Relaxed structures: amorphous In93Si7 oxide

A learned potential made each cell by melting and quenching, and DFT then relaxed it at 0 K.

A cell of the glass, with its volume free (In36O60Si3), relaxed in r2SCAN+rVV10:
99
Lattice="10.9336 0 0 0 10.9336 0 0 0 10.9336" pbc="T T T"
O 9.238 6.191 0.001
O 7.729 8.442 0.024
In 4.297 1.399 0.325
In 4.407 5.097 0.299
In 6.973 10.414 0.423
O 2.077 9.127 0.487
O 0.206 1.003 0.619
O 8.651 2.817 0.681
In 0.208 9.904 1.129
O 6.18 4.533 1.188
In 0.161 6.614 1.271
In 4.066 8.757 1.253
In 1.43 2.968 1.352
In 8.227 4.911 1.445
O 8.888 10.523 1.474
O 5.865 1.414 1.721
O 2.767 1.329 1.765
O 3.222 4.189 1.797
O 10.297 4.796 1.991
In 9.57 1.512 2.092
O 6.247 9.403 2.102
O 10.377 8.306 2.358
In 8.242 8.613 2.418
O 7.989 6.621 2.725
In 5.705 3.263 2.793
O 4.019 7.378 2.827
O 3.847 10.178 2.946
Si 2.596 0.281 3.035
O 0.269 2.506 3
O 1.302 6.451 3.04
O 1.156 10.434 3.037
In 6.295 0.012 3.527
O 7.659 4.057 3.463
In 3.148 5.549 3.492
O 8.379 1.137 3.784
In 10.709 4.91 4.004
O 5.06 4.76 4.147
In 0.744 8.255 4.05
O 7.855 9.44 4.347
O 2.787 1.206 4.395
In 7.017 5.926 4.366
O 5.846 1.897 4.5
In 4.108 8.487 4.594
O 1.69 4.3 4.848
In 1.091 2.335 4.954
In 7.826 2.764 5.096
O 9.878 3.469 5.32
O 10.825 6.55 5.323
O 2.256 8.909 5.3
O 5.37 10.125 5.311
In 9.219 10.782 5.306
O 5.655 7.205 5.375
O 3.269 6.397 5.523
O 10.599 9.21 5.579
O 0.012 0.875 5.86
In 4.455 1.216 5.886
O 8.094 6.751 6.116
In 6.86 8.68 6.15
In 4.796 5.208 6.272
O 6.868 4.12 6.49
In 1.537 5.945 6.48
In 1.315 10.274 6.586
O 8.316 1.454 6.701
O 4.191 3.243 6.931
In 9.808 7.771 6.885
O 3.084 0.277 7.023
O 8.52 9.655 7.067
In 10.038 2.671 7.278
O 1.101 2.297 7.691
In 7.941 5.433 7.844
O 5.574 1.104 7.863
O 9.899 4.662 8.014
O 0.542 7.147 7.986
In 7.381 0.101 8.063
O 6.006 9.261 8.128
O 2.305 5.046 8.165
O 5.734 5.72 8.207
In 5.845 3.16 8.295
In 2.796 3.076 8.593
O 3.342 8.513 8.56
O 0.799 10.153 8.611
O 8.582 7.313 8.685
In 4.093 10.478 8.659
In 5.129 7.555 8.972
O 9.685 1.887 9.229
O 7.61 3.57 9.287
In 0.496 5.162 9.307
In 0.765 1.105 9.529
In 1.486 8.302 9.536
O 2.96 1.139 9.668
O 7.419 1.005 9.988
O 4.495 3.343 10.004
Si 8.389 2.363 10.078
Si 8.954 7.666 10.235
O 1.237 3.356 10.277
O 10.355 8.491 10.48
O 1.45 6.382 10.652
O 4.923 10.313 10.704
O 4.645 7.094 10.903
